Relaxed structures from a DFT study of these cases:
- MoCl5 adsorbed on a full inhibitor layer of (dimethylamino)trimethylsilane (bound by SiMe3(NMe2) → SiC5H14N* + ½ H2; 2.0 per nm²), less one molecule per cell, on bare W(110)
- the reaction MoCl5 → MoCl4* + Cl* at a full inhibitor layer of (dimethylamino)trimethylsilane (bound by SiMe3(NMe2) → SiC5H14N* + ½ H2; 2.0 per nm²) on bare W(110)
- MoCl5 adsorbed on a full inhibitor layer of (dimethylamino)trimethylsilane (bound by SiMe3(NMe2) → SiC5H14N* + ½ H2; 2.0 per nm²) on bare W(110)

They can include metastable forms and reference structures, such as a clean host or a free molecule. Learned potentials proposed many of the starting structures, and made any amorphous part.

A slab (C15Cl5H42MoN3Si3W84, net moment 0.8 μB), relaxed in r2SCAN+rVV10 with the first 42 atoms held:
153
Lattice="12.9382 0 0 -5.9863 11.47 0 0 0 27.5" pbc="T T F"
W 3.862 0.273 6
W 11.586 0.819 6
W 6.373 1.365 6
W 1.159 1.912 6
W 8.883 2.458 6
W 3.669 3.004 6
W -1.545 3.55 6
W 6.179 4.096 6
W 0.965 4.643 6
W 8.69 5.189 6
W 3.476 5.735 6
W -1.738 6.281 6
W 5.986 6.827 6
W 0.772 7.374 6
W 8.497 7.92 6
W 3.283 8.466 6
W -1.931 9.012 6
W 5.793 9.558 6
W 0.579 10.104 6
W -4.635 10.651 6
W 3.09 11.197 6
W 0 0 8.235
W 7.724 0.546 8.235
W 2.51 1.092 8.235
W 10.235 1.639 8.235
W 5.021 2.185 8.235
W -0.193 2.731 8.235
W 7.531 3.277 8.235
W 2.317 3.823 8.235
W 10.042 4.37 8.235
W 4.828 4.916 8.235
W -0.386 5.462 8.235
W 7.338 6.008 8.235
W 2.124 6.554 8.235
W -3.09 7.101 8.235
W 4.635 7.647 8.235
W -0.579 8.193 8.235
W 7.145 8.739 8.235
W 1.931 9.285 8.235
W -3.283 9.832 8.235
W 4.441 10.378 8.235
W -0.772 10.924 8.235
W 3.867 0.273 10.472
W 11.595 0.817 10.471
W 6.37 1.369 10.464
W 1.17 1.916 10.502
W 8.878 2.467 10.481
W 3.665 2.986 10.472
W -1.538 3.565 10.458
W 6.184 4.106 10.472
W 0.97 4.635 10.481
W 8.68 5.185 10.484
W 3.478 5.717 10.451
W -1.751 6.281 10.481
W 5.982 6.836 10.466
W 0.755 7.353 10.483
W 8.487 7.912 10.477
W 3.284 8.472 10.468
W -1.934 9.008 10.459
W 5.813 9.565 10.456
W 0.572 10.095 10.486
W -4.62 10.661 10.477
W 3.079 11.195 10.465
W 10.239 1.668 12.558
W 5.098 2.154 12.617
W 7.554 3.254 12.649
W 4.826 4.895 12.576
W 2.107 6.534 12.617
W -3.158 7.109 12.601
W 4.617 7.706 12.582
W 7.11 8.799 12.622
W 1.943 9.278 12.64
W -3.293 9.819 12.601
W -0.723 10.907 12.584
W 0.002 0.029 12.714
W 7.787 0.502 12.728
W 2.604 1.1 12.733
W -0.177 2.681 12.652
W 2.329 3.799 12.726
W -0.442 5.433 12.689
W 7.284 6.065 12.708
W 4.444 10.404 12.652
W 9.949 4.383 12.768
W -0.616 8.171 12.755
C 9.41 0.403 14.372
H 10.1 1.302 14.547
C -0.088 1.272 14.632
H 4.162 10.993 14.561
H 0.004 2.393 14.729
H 7.789 3.286 14.688
C 8.779 3.86 14.664
Cl 2.76 7.815 14.723
H 4.824 5.602 14.77
Mo 0.738 6.348 14.877
H -3.252 10.012 14.868
H -1.601 10.761 14.914
Cl -1.117 4.75 15.007
N 2.813 0.678 15.13
H 11.889 1.056 15.115
H 4.72 1.568 15.146
Cl 2.264 4.399 15.107
N 6.885 6.006 15.059
H 9.411 3.138 15.187
H 5.815 4.165 15.215
H 5.719 7.765 15.216
H 7.475 8.019 15.246
Cl -0.546 8.354 15.217
H -3.05 7.21 15.306
C -2.616 10.8 15.323
C 5.673 5.231 15.389
C 6.667 7.368 15.587
C 3.807 1.581 15.757
H 3.435 2.593 15.827
Si 8.361 5.263 15.818
H 7.434 9.879 15.837
H 6.328 0.228 15.95
Si 1.165 0.789 15.914
H 6.853 1.904 15.95
Si 8.756 0.339 16.194
C -3.394 6.652 16.184
H 4.85 9.849 16.258
C 7.015 0.934 16.42
H 5.355 5.394 16.426
H -2.537 10.534 16.387
C -5.296 10.602 16.625
H -2.505 6.283 16.696
H 6.639 7.376 16.686
H 4.076 1.225 16.76
N 2.838 10.191 16.782
H 10.147 2.379 16.868
H 9.055 7.364 16.855
C 4.133 9.596 17.045
H 1.397 3.004 17.122
H 4.045 8.504 17.07
C 9.958 1.363 17.22
H 6.724 10.742 17.201
H 10.927 0.858 17.276
Cl 0.853 6.148 17.341
H -4.55 10.187 17.306
C 1.205 1.96 17.366
H 7.181 3.742 17.448
H 0.832 10.029 17.411
H 6.772 1.01 17.483
C 7.875 4.583 17.499
H 1.792 8.577 17.627
C 1.821 9.668 17.686
H 0.219 1.918 17.839
H 8.777 4.233 18.009
H 4.559 9.912 18.012
H 1.932 1.64 18.119
H 7.429 5.352 18.136
H 9.575 1.432 18.243
H 2.014 9.946 18.734

A slab (C15Cl5H42MoN3Si3W84), relaxed in r2SCAN+rVV10 with the first 42 atoms held:
153
Lattice="12.9382 0 0 -5.9863 11.47 0 0 0 27.5" pbc="T T F"
W 3.862 0.273 6
W 11.586 0.819 6
W 6.373 1.365 6
W 1.159 1.912 6
W 8.883 2.458 6
W 3.669 3.004 6
W -1.545 3.55 6
W 6.179 4.096 6
W 0.965 4.643 6
W 8.69 5.189 6
W 3.476 5.735 6
W -1.738 6.281 6
W 5.986 6.827 6
W 0.772 7.374 6
W 8.497 7.92 6
W 3.283 8.466 6
W -1.931 9.012 6
W 5.793 9.558 6
W 0.579 10.104 6
W -4.635 10.651 6
W 3.09 11.197 6
W 0 0 8.235
W 7.724 0.546 8.235
W 2.51 1.092 8.235
W 10.235 1.639 8.235
W 5.021 2.185 8.235
W -0.193 2.731 8.235
W 7.531 3.277 8.235
W 2.317 3.823 8.235
W 10.042 4.37 8.235
W 4.828 4.916 8.235
W -0.386 5.462 8.235
W 7.338 6.008 8.235
W 2.124 6.554 8.235
W -3.09 7.101 8.235
W 4.635 7.647 8.235
W -0.579 8.193 8.235
W 7.145 8.739 8.235
W 1.931 9.285 8.235
W -3.283 9.832 8.235
W 4.441 10.378 8.235
W -0.772 10.924 8.235
W 3.497 5.716 10.43
W 5.989 6.833 10.448
W 3.868 0.272 10.479
W 11.6 0.832 10.474
W 6.361 1.36 10.471
W 1.164 1.906 10.493
W 8.877 2.473 10.483
W 3.661 2.972 10.469
W -1.533 3.566 10.488
W 6.189 4.099 10.469
W 0.959 4.627 10.507
W 8.678 5.188 10.484
W -1.753 6.278 10.499
W 0.77 7.365 10.473
W 8.484 7.909 10.474
W 3.277 8.459 10.469
W -1.946 9.021 10.453
W 5.804 9.56 10.456
W 0.566 10.106 10.482
W -4.621 10.668 10.468
W 3.073 11.191 10.463
W 4.85 4.885 12.549
W 10.211 1.64 12.556
W 5.083 2.148 12.618
W 2.308 3.776 12.647
W 2.185 6.481 12.634
W -3.155 7.11 12.634
W 4.62 7.681 12.593
W 7.091 8.782 12.615
W -3.322 9.852 12.566
W 4.417 10.404 12.637
W 12.909 0.02 12.651
W 7.776 0.479 12.721
W 7.546 3.253 12.651
W -0.399 5.561 12.7
W 7.282 6.077 12.7
W -0.647 8.184 12.688
W 1.926 9.184 12.671
W -0.71 10.905 12.654
W 2.554 1.118 12.751
W -0.2 2.674 12.818
W 9.959 4.364 12.779
C 9.343 0.397 14.396
H 10.035 1.292 14.547
H 12.42 0.118 14.586
C -0.28 1.25 14.634
C 8.747 3.885 14.646
Cl -1.111 4.24 14.63
H 4.085 10.983 14.58
H 7.696 3.44 14.689
Mo 0.763 7.187 14.687
Cl 3.056 8.121 14.705
Cl 2.208 5.064 14.864
H 4.924 5.768 14.993
H -3.029 7.418 14.955
Cl -0.535 9.239 15.003
H 11.73 1.557 15.131
N 7.002 6.143 15.078
H -3.37 10.395 15.149
N 2.649 1.063 15.195
H 4.577 1.925 15.194
H 9.309 3.126 15.192
H 7.638 8.167 15.189
H -1.774 11.182 15.162
H 5.913 4.325 15.321
H 5.879 7.923 15.27
C 5.81 5.391 15.528
H 3.274 3.058 15.61
C 6.845 7.524 15.587
C -2.778 11.22 15.566
C 3.625 2.041 15.731
Si 8.515 5.391 15.715
C -3.152 6.744 15.823
H 6.238 0.33 15.984
Si 1.008 1.273 15.958
H 6.816 1.989 15.989
H -2.163 6.349 16.056
Si 8.695 0.412 16.221
C 6.952 1.01 16.45
H 4.891 10.089 16.423
H -5.314 10.315 16.521
H 1.003 3.724 16.611
H 5.63 5.537 16.601
H -3.425 7.407 16.653
H 6.886 7.55 16.686
H -2.715 11.089 16.653
H 3.823 1.847 16.794
H 9.973 2.532 16.895
N 2.845 10.296 16.891
Cl 0.223 6.632 16.962
C 0.918 2.75 17.087
C -5.294 11.259 17.071
C 9.863 1.499 17.226
H 4.157 8.69 17.208
C 4.169 9.786 17.188
H 10.862 1.059 17.256
H 6.723 1.09 17.517
C 8.226 4.86 17.494
H 0.848 10.063 17.517
H 6.665 11.387 17.538
H -0.061 2.716 17.576
H 7.577 3.985 17.578
H 1.88 8.677 17.812
C 1.853 9.77 17.816
H 1.671 2.688 17.878
H 9.188 4.602 17.947
H -4.566 11.168 17.881
H 7.798 5.664 18.1
H 4.547 10.129 18.165
H 9.494 1.525 18.257
H 2.024 10.109 18.851

A slab (C15H42N3Si3W84), relaxed in r2SCAN+rVV10 with the first 42 atoms held:
147
Lattice="12.9382 0 0 -5.9863 11.47 0 0 0 25" pbc="T T F"
W 3.862 0.273 6
W 11.586 0.819 6
W 6.373 1.365 6
W 1.159 1.912 6
W 8.883 2.458 6
W 3.669 3.004 6
W -1.545 3.55 6
W 6.179 4.096 6
W 0.965 4.643 6
W 8.69 5.189 6
W 3.476 5.735 6
W -1.738 6.281 6
W 5.986 6.827 6
W 0.772 7.374 6
W 8.497 7.92 6
W 3.283 8.466 6
W -1.931 9.012 6
W 5.793 9.558 6
W 0.579 10.104 6
W -4.635 10.651 6
W 3.09 11.197 6
W 0 0 8.235
W 7.724 0.546 8.235
W 2.51 1.092 8.235
W 10.235 1.639 8.235
W 5.021 2.185 8.235
W -0.193 2.731 8.235
W 7.531 3.277 8.235
W 2.317 3.823 8.235
W 10.042 4.37 8.235
W 4.828 4.916 8.235
W -0.386 5.462 8.235
W 7.338 6.008 8.235
W 2.124 6.554 8.235
W -3.09 7.101 8.235
W 4.635 7.647 8.235
W -0.579 8.193 8.235
W 7.145 8.739 8.235
W 1.931 9.285 8.235
W -3.283 9.832 8.235
W 4.441 10.378 8.235
W -0.772 10.924 8.235
W 5.805 9.547 10.444
W 3.866 0.269 10.477
W 11.583 0.821 10.466
W 6.367 1.377 10.465
W 1.168 1.917 10.476
W 8.882 2.459 10.487
W 3.671 2.984 10.465
W -1.54 3.554 10.467
W 6.186 4.115 10.472
W 0.956 4.642 10.469
W 8.685 5.183 10.489
W 3.475 5.728 10.459
W -1.745 6.267 10.481
W 5.984 6.831 10.468
W 0.772 7.385 10.482
W 8.49 7.907 10.477
W 3.281 8.472 10.476
W -1.932 9.016 10.47
W 0.582 10.11 10.489
W -4.622 10.669 10.478
W 3.07 11.184 10.472
W 0.024 0.03 12.608
W 10.265 1.647 12.612
W 5.055 2.176 12.599
W 2.305 3.87 12.61
W 4.794 4.926 12.604
W 2.135 6.588 12.615
W -3.102 7.082 12.621
W 4.603 7.671 12.603
W -0.587 8.179 12.625
W 7.136 8.77 12.604
W -3.274 9.824 12.619
W 4.438 10.357 12.616
W -0.751 10.918 12.628
W 7.759 0.505 12.669
W -0.196 2.705 12.659
W 7.55 3.259 12.663
W 9.988 4.377 12.731
W -0.396 5.452 12.661
W 7.309 6.059 12.742
W 2.499 1.097 12.776
W 1.888 9.23 12.815
C 9.392 0.266 14.309
C 0.711 3.725 14.43
H 1.789 4.143 14.54
H 4.211 10.898 14.503
C 8.932 3.772 14.646
H 7.887 3.303 14.706
H 9.942 1.119 14.781
H 0.169 4.568 14.92
N 7.203 6.093 15.148
N 2.44 1.396 15.167
H 4.53 1.704 15.173
H 9.515 3.014 15.185
H 5.103 5.851 15.159
H -2.696 7.204 15.223
N 1.958 9.299 15.209
H 12.302 0.331 15.342
H 6.233 7.96 15.313
H 8.001 8.054 15.317
H 3.588 3.18 15.368
H 6.011 4.345 15.387
H 2.788 7.37 15.404
H 3.978 8.674 15.421
H -0.159 9.446 15.402
H 5.883 0.225 15.524
H 0.498 7.814 15.534
H -4.347 10.921 15.479
C 3.637 2.128 15.648
C 5.986 5.406 15.643
H -2.588 11.029 15.563
Si 0.93 2.306 15.652
C 7.147 7.476 15.675
Si 2.297 11.033 15.659
C 2.467 0.066 15.831
Si 8.691 5.244 15.751
C 2.985 8.383 15.768
C 0.668 8.86 15.803
C -2.863 6.47 16.02
C -0.441 1.113 16.081
H 6.893 1.524 16.124
H -1.922 5.92 16.122
C 6.726 0.444 16.176
H 11.575 1.692 16.194
H 3.742 2.034 16.736
H 5.884 5.522 16.73
H 7.134 7.479 16.775
H 2.421 0.173 16.924
H 2.957 8.387 16.865
H 0.692 8.949 16.899
H -0.225 0.645 17.047
H -3.042 7.018 16.951
H 4.346 10.612 17.071
H 6.472 0.18 17.208
H 2.012 3.95 17.235
C 3.35 11.033 17.219
C 1.281 3.142 17.307
H 9.463 0.602 17.54
H 7.595 3.792 17.5
C 8.333 4.597 17.488
H 0.344 3.581 17.666
H 9.264 4.193 17.9
H 2.868 10.5 18.043
H 1.62 2.44 18.074
H 7.995 5.378 18.175

A slab (C15H42N3Si3W84), relaxed in r2SCAN+rVV10 with the first 42 atoms held:
147
Lattice="12.9382 0 0 -5.9863 11.47 0 0 0 25" pbc="T T F"
W 3.862 0.273 6
W 11.586 0.819 6
W 6.373 1.365 6
W 1.159 1.912 6
W 8.883 2.458 6
W 3.669 3.004 6
W -1.545 3.55 6
W 6.179 4.096 6
W 0.965 4.643 6
W 8.69 5.189 6
W 3.476 5.735 6
W -1.738 6.281 6
W 5.986 6.827 6
W 0.772 7.374 6
W 8.497 7.92 6
W 3.283 8.466 6
W -1.931 9.012 6
W 5.793 9.558 6
W 0.579 10.104 6
W -4.635 10.651 6
W 3.09 11.197 6
W 0 0 8.235
W 7.724 0.546 8.235
W 2.51 1.092 8.235
W 10.235 1.639 8.235
W 5.021 2.185 8.235
W -0.193 2.731 8.235
W 7.531 3.277 8.235
W 2.317 3.823 8.235
W 10.042 4.37 8.235
W 4.828 4.916 8.235
W -0.386 5.462 8.235
W 7.338 6.008 8.235
W 2.124 6.554 8.235
W -3.09 7.101 8.235
W 4.635 7.647 8.235
W -0.579 8.193 8.235
W 7.145 8.739 8.235
W 1.931 9.285 8.235
W -3.283 9.832 8.235
W 4.441 10.378 8.235
W -0.772 10.924 8.235
W 3.871 0.272 10.473
W 11.588 0.824 10.479
W 6.368 1.376 10.462
W 1.159 1.903 10.485
W 8.883 2.463 10.487
W 3.663 2.988 10.47
W -1.54 3.557 10.46
W 6.185 4.113 10.474
W 0.951 4.629 10.47
W 8.682 5.188 10.488
W 3.476 5.73 10.458
W -1.746 6.266 10.474
W 5.98 6.832 10.471
W 0.774 7.382 10.482
W 8.486 7.909 10.474
W 3.279 8.467 10.479
W -1.934 9.014 10.466
W 5.809 9.558 10.452
W 0.583 10.104 10.487
W -4.617 10.665 10.474
W 3.071 11.181 10.465
W 10.221 1.643 12.575
W 5.078 2.172 12.61
W 2.3 3.812 12.6
W 4.803 4.911 12.602
W -0.412 5.423 12.625
W 2.111 6.529 12.612
W -3.104 7.089 12.617
W 4.597 7.663 12.601
W -0.593 8.177 12.622
W 7.124 8.778 12.61
W -3.277 9.823 12.605
W 4.41 10.346 12.619
W -0.734 10.904 12.617
W 12.925 0.012 12.658
W 7.755 0.493 12.671
W -0.181 2.7 12.72
W 7.555 3.267 12.668
W 9.996 4.382 12.732
W 7.307 6.059 12.745
W 2.555 1.11 12.751
W 1.887 9.207 12.813
C 9.378 0.258 14.316
H 4.258 10.944 14.49
C -0.286 1.452 14.623
H 12.757 0.313 14.7
H 7.926 3.279 14.719
C 8.953 3.782 14.655
H 9.856 1.136 14.806
H 11.697 1.594 15.144
H 5.101 5.815 15.141
N 7.199 6.085 15.149
N 2.6 1.192 15.163
H 4.677 1.571 15.192
H 9.563 3.041 15.192
H -2.734 7.235 15.235
N 1.98 9.246 15.21
H -2.372 10.809 15.245
H 1.829 4.35 15.326
H 6.213 7.943 15.325
H 7.979 8.05 15.333
H 3.673 3.011 15.373
H 6.026 4.322 15.38
H 2.778 7.299 15.382
H 3.991 8.584 15.39
H -0.134 9.413 15.419
H -4.124 10.686 15.43
H 0.507 7.773 15.532
H 5.955 0.164 15.649
C 5.986 5.383 15.634
C 3.764 1.964 15.653
C 7.129 7.464 15.686
C 2.998 8.306 15.748
Si 2.358 10.964 15.685
C -3.25 11.284 15.699
Si 1.07 1.965 15.775
Si 8.692 5.248 15.76
C 0.688 8.815 15.81
C -2.866 6.481 16.02
C 1.308 3.788 16.106
H -1.917 5.938 16.077
H 6.988 1.456 16.231
H 0.315 4.244 16.187
C 6.818 0.376 16.275
H 3.866 1.874 16.746
H 5.871 5.499 16.719
H 7.115 7.458 16.786
H 2.985 8.304 16.844
H -3.131 11.294 16.789
H 0.722 8.893 16.906
H -3.022 7.006 16.97
H 4.487 10.512 16.954
H 1.831 3.93 17.057
C 3.504 10.933 17.178
H 6.594 0.1 17.311
H 0.424 0.184 17.44
H 9.643 0.498 17.503
C 0.687 1.244 17.475
H 7.591 3.803 17.508
C 8.328 4.608 17.497
H -0.175 1.782 17.881
H 9.258 4.206 17.913
H 3.083 10.389 18.027
H 1.507 1.37 18.187
H 7.988 5.391 18.18

A slab (C10Cl5H28MoN2Si2W84, net moment 0.8 μB), relaxed in r2SCAN+rVV10 with the first 42 atoms held:
132
Lattice="12.9382 0 0 -5.9863 11.47 0 0 0 25" pbc="T T F"
W 3.862 0.273 6
W 11.586 0.819 6
W 6.373 1.365 6
W 1.159 1.912 6
W 8.883 2.458 6
W 3.669 3.004 6
W -1.545 3.55 6
W 6.179 4.096 6
W 0.965 4.643 6
W 8.69 5.189 6
W 3.476 5.735 6
W -1.738 6.281 6
W 5.986 6.827 6
W 0.772 7.374 6
W 8.497 7.92 6
W 3.283 8.466 6
W -1.931 9.012 6
W 5.793 9.558 6
W 0.579 10.104 6
W -4.635 10.651 6
W 3.09 11.197 6
W 0 0 8.235
W 7.724 0.546 8.235
W 2.51 1.092 8.235
W 10.235 1.639 8.235
W 5.021 2.185 8.235
W -0.193 2.731 8.235
W 7.531 3.277 8.235
W 2.317 3.823 8.235
W 10.042 4.37 8.235
W 4.828 4.916 8.235
W -0.386 5.462 8.235
W 7.338 6.008 8.235
W 2.124 6.554 8.235
W -3.09 7.101 8.235
W 4.635 7.647 8.235
W -0.579 8.193 8.235
W 7.145 8.739 8.235
W 1.931 9.285 8.235
W -3.283 9.832 8.235
W 4.441 10.378 8.235
W -0.772 10.924 8.235
W -1.56 3.566 10.446
W 3.878 0.264 10.457
W 11.59 0.83 10.482
W 6.37 1.377 10.453
W 1.164 1.909 10.479
W 8.879 2.459 10.477
W 3.664 2.982 10.475
W 6.18 4.114 10.478
W 0.949 4.63 10.48
W 8.681 5.189 10.49
W 3.468 5.717 10.469
W -1.748 6.272 10.477
W 5.978 6.835 10.463
W 0.775 7.373 10.49
W 8.485 7.914 10.482
W 3.28 8.467 10.472
W -1.933 9.007 10.46
W 5.813 9.57 10.46
W 0.586 10.103 10.488
W -4.62 10.677 10.482
W 3.074 11.181 10.473
W 10.23 1.629 12.599
W 5.096 2.167 12.59
W 4.828 4.92 12.6
W 2.12 6.542 12.606
W -3.109 7.088 12.631
W 4.591 7.667 12.593
W -0.596 8.179 12.623
W 7.128 8.775 12.599
W -3.276 9.801 12.604
W 4.409 10.351 12.593
W -0.734 10.897 12.58
W 7.759 0.505 12.659
W 2.586 1.061 12.741
W -0.238 2.732 12.66
W 7.556 3.257 12.658
W 2.345 3.772 12.723
W 9.961 4.37 12.706
W -0.387 5.477 12.663
W 7.296 6.071 12.733
W 0.034 0.061 12.774
W 1.874 9.222 12.826
C 9.392 0.259 14.305
H 4.15 10.858 14.509
C 8.886 3.819 14.637
H 7.853 3.34 14.721
H 9.97 1.091 14.789
Cl -0.698 4.103 14.796
Mo 1.052 2.121 14.899
H -2.771 7.288 15.036
H 5.05 5.85 15.088
N 7.146 6.131 15.095
Cl 2.99 0.707 15.157
H 9.499 3.082 15.172
Cl 2.524 4.074 15.158
H 6.12 7.972 15.248
H 7.888 8.123 15.241
N 1.884 9.341 15.19
Cl 6.779 11.449 15.206
H 5.898 0.533 15.404
H 5.98 4.359 15.358
H 2.638 7.382 15.446
H 3.878 8.646 15.448
H -0.227 9.59 15.385
H 0.35 7.916 15.482
C 5.937 5.425 15.586
C 7.053 7.521 15.605
Si 8.65 5.318 15.722
Si 2.255 11.076 15.663
C 2.871 8.396 15.783
C 0.567 8.95 15.768
C -2.949 6.609 15.887
C 6.711 0.561 16.127
H -1.995 6.121 16.097
H 7.002 1.61 16.24
H 5.813 5.558 16.667
H -3.192 7.252 16.74
H 7.048 7.542 16.703
H 2.828 8.425 16.877
H 0.593 9.011 16.864
H 6.342 0.215 17.098
H 4.276 10.586 17.077
C 3.302 11.059 17.214
Cl 0.682 2.329 17.279
H 9.477 0.627 17.506
H 7.591 3.935 17.532
C 8.336 4.731 17.475
H 9.274 4.331 17.873
H 8.023 5.538 18.144
H 2.795 10.575 18.053

A slab (C10Cl5H28MoN2Si2W84, net moment 0.6 μB), relaxed in r2SCAN+rVV10 with the first 42 atoms held:
132
Lattice="12.9382 0 0 -5.9863 11.47 0 0 0 25" pbc="T T F"
W 3.862 0.273 6
W 11.586 0.819 6
W 6.373 1.365 6
W 1.159 1.912 6
W 8.883 2.458 6
W 3.669 3.004 6
W -1.545 3.55 6
W 6.179 4.096 6
W 0.965 4.643 6
W 8.69 5.189 6
W 3.476 5.735 6
W -1.738 6.281 6
W 5.986 6.827 6
W 0.772 7.374 6
W 8.497 7.92 6
W 3.283 8.466 6
W -1.931 9.012 6
W 5.793 9.558 6
W 0.579 10.104 6
W -4.635 10.651 6
W 3.09 11.197 6
W 0 0 8.235
W 7.724 0.546 8.235
W 2.51 1.092 8.235
W 10.235 1.639 8.235
W 5.021 2.185 8.235
W -0.193 2.731 8.235
W 7.531 3.277 8.235
W 2.317 3.823 8.235
W 10.042 4.37 8.235
W 4.828 4.916 8.235
W -0.386 5.462 8.235
W 7.338 6.008 8.235
W 2.124 6.554 8.235
W -3.09 7.101 8.235
W 4.635 7.647 8.235
W -0.579 8.193 8.235
W 7.145 8.739 8.235
W 1.931 9.285 8.235
W -3.283 9.832 8.235
W 4.441 10.378 8.235
W -0.772 10.924 8.235
W 3.881 0.254 10.449
W 6.371 1.38 10.449
W 11.586 0.835 10.481
W 1.162 1.912 10.476
W 8.878 2.46 10.475
W 3.667 2.987 10.464
W -1.554 3.565 10.453
W 6.184 4.118 10.476
W 0.947 4.627 10.485
W 8.685 5.195 10.487
W 3.467 5.718 10.47
W -1.746 6.274 10.478
W 5.979 6.834 10.464
W 0.774 7.366 10.495
W 8.492 7.924 10.49
W 3.278 8.466 10.471
W -1.934 9.002 10.468
W 5.808 9.567 10.455
W 0.587 10.101 10.49
W -4.621 10.667 10.482
W 3.071 11.183 10.472
W 10.222 1.642 12.601
W 5.103 2.171 12.579
W 4.836 4.92 12.602
W 2.129 6.527 12.609
W -3.101 7.099 12.64
W 4.593 7.664 12.595
W -0.594 8.178 12.622
W 7.122 8.785 12.6
W 4.397 10.351 12.594
W -0.729 10.913 12.576
W -0.009 0.059 12.734
W 7.755 0.512 12.66
W 2.581 1.079 12.667
W -0.241 2.733 12.688
W 7.557 3.263 12.653
W 2.368 3.759 12.725
W 9.969 4.387 12.681
W -0.375 5.444 12.687
W 7.301 6.074 12.738
W -3.305 9.821 12.674
W 1.874 9.219 12.819
C 9.369 0.259 14.303
H 4.12 10.852 14.508
C 8.938 3.813 14.624
H 7.91 3.328 14.72
H 9.951 1.083 14.793
Mo 1.239 1.916 14.832
Cl -0.462 3.875 14.932
Cl -3.041 11.318 14.868
H -2.767 7.331 15.004
Cl 2.726 3.88 15.143
H 5.095 5.835 15.127
N 7.19 6.126 15.098
H 9.561 3.083 15.16
N 1.859 9.336 15.181
Cl 6.73 11.428 15.169
H 6.155 7.96 15.282
H 7.922 8.124 15.258
H 5.838 0.509 15.424
H 6.035 4.347 15.365
H 2.613 7.378 15.443
H -0.255 9.584 15.358
H 0.324 7.908 15.453
H 3.851 8.643 15.46
C 5.992 5.41 15.605
C 7.095 7.512 15.624
Si 8.708 5.32 15.698
C 0.536 8.942 15.744
Si 2.219 11.074 15.653
C -2.884 6.608 15.832
C 2.841 8.393 15.785
H -1.917 6.116 15.953
C 6.672 0.556 16.123
H 6.957 1.609 16.209
H 5.888 5.533 16.689
H -3.072 7.215 16.725
H 7.101 7.519 16.722
H 0.55 8.999 16.841
H 2.786 8.42 16.878
H 6.33 0.226 17.109
H 4.235 10.583 17.073
C 3.263 11.059 17.208
Cl 1.292 1.89 17.251
H 9.441 0.627 17.497
H 7.697 3.934 17.534
C 8.426 4.744 17.461
H 9.376 4.367 17.853
H 2.753 10.579 18.047
H 8.104 5.55 18.126

A slab (C10Cl5H28MoN2Si2W84, net moment 0.8 μB), relaxed in r2SCAN+rVV10 with the first 42 atoms held:
132
Lattice="12.9382 0 0 -5.9863 11.47 0 0 0 25" pbc="T T F"
W 3.862 0.273 6
W 11.586 0.819 6
W 6.373 1.365 6
W 1.159 1.912 6
W 8.883 2.458 6
W 3.669 3.004 6
W -1.545 3.55 6
W 6.179 4.096 6
W 0.965 4.643 6
W 8.69 5.189 6
W 3.476 5.735 6
W -1.738 6.281 6
W 5.986 6.827 6
W 0.772 7.374 6
W 8.497 7.92 6
W 3.283 8.466 6
W -1.931 9.012 6
W 5.793 9.558 6
W 0.579 10.104 6
W -4.635 10.651 6
W 3.09 11.197 6
W 0 0 8.235
W 7.724 0.546 8.235
W 2.51 1.092 8.235
W 10.235 1.639 8.235
W 5.021 2.185 8.235
W -0.193 2.731 8.235
W 7.531 3.277 8.235
W 2.317 3.823 8.235
W 10.042 4.37 8.235
W 4.828 4.916 8.235
W -0.386 5.462 8.235
W 7.338 6.008 8.235
W 2.124 6.554 8.235
W -3.09 7.101 8.235
W 4.635 7.647 8.235
W -0.579 8.193 8.235
W 7.145 8.739 8.235
W 1.931 9.285 8.235
W -3.283 9.832 8.235
W 4.441 10.378 8.235
W -0.772 10.924 8.235
W -1.56 3.566 10.446
W 3.877 0.265 10.458
W 11.59 0.83 10.48
W 6.37 1.377 10.453
W 1.164 1.909 10.48
W 8.879 2.459 10.478
W 3.663 2.982 10.476
W 6.18 4.114 10.478
W 0.949 4.63 10.48
W 8.681 5.189 10.49
W 3.468 5.717 10.469
W -1.748 6.271 10.478
W 5.978 6.834 10.463
W 0.775 7.374 10.489
W 8.485 7.913 10.482
W 3.28 8.467 10.472
W -1.932 9.009 10.461
W 5.812 9.569 10.459
W 0.586 10.103 10.487
W -4.621 10.677 10.482
W 3.074 11.18 10.472
W 10.23 1.627 12.597
W 5.095 2.167 12.59
W 4.828 4.919 12.6
W 2.12 6.543 12.605
W -3.11 7.089 12.63
W 4.59 7.666 12.593
W -0.596 8.181 12.622
W 7.127 8.774 12.597
W -3.276 9.801 12.605
W 4.408 10.35 12.592
W -0.735 10.897 12.583
W 7.758 0.504 12.658
W 2.584 1.061 12.744
W -0.237 2.73 12.658
W 7.557 3.257 12.657
W 2.342 3.773 12.725
W 9.961 4.367 12.713
W -0.388 5.481 12.658
W 7.296 6.071 12.733
W 0.033 0.061 12.773
W 1.874 9.22 12.828
C 9.389 0.261 14.304
H 4.145 10.862 14.512
C 8.881 3.817 14.64
H 7.851 3.333 14.721
H 9.965 1.094 14.789
Cl -0.726 4.113 14.781
Mo 1.031 2.118 14.9
H 5.042 5.835 15.074
N 7.138 6.124 15.096
H -2.788 7.285 15.052
Cl 2.975 0.716 15.163
H 9.496 3.081 15.175
Cl 2.496 4.073 15.162
H 7.873 8.119 15.245
N 1.898 9.339 15.191
Cl 6.774 11.435 15.204
H 6.105 7.96 15.253
H 5.856 0.467 15.387
H 5.978 4.348 15.352
H 2.699 7.398 15.446
H 3.909 8.692 15.447
H -0.218 9.537 15.387
H 0.401 7.88 15.506
C 5.928 5.414 15.578
C 7.04 7.513 15.609
Si 8.64 5.312 15.728
Si 2.24 11.08 15.655
C 2.908 8.418 15.784
C 0.592 8.922 15.778
C -2.961 6.604 15.901
C 6.675 0.541 16.101
H -2.006 6.118 16.111
H 6.932 1.602 16.178
H 5.795 5.548 16.658
H 7.036 7.531 16.707
H -3.206 7.243 16.757
H 2.865 8.446 16.878
H 0.619 9 16.873
H 6.325 0.213 17.085
H 4.259 10.648 17.092
C 3.27 11.094 17.218
Cl 0.62 2.334 17.272
H 9.413 0.667 17.509
H 7.579 3.917 17.527
C 8.317 4.72 17.478
H 9.255 4.329 17.883
H 7.99 5.522 18.146
H 2.767 10.598 18.052
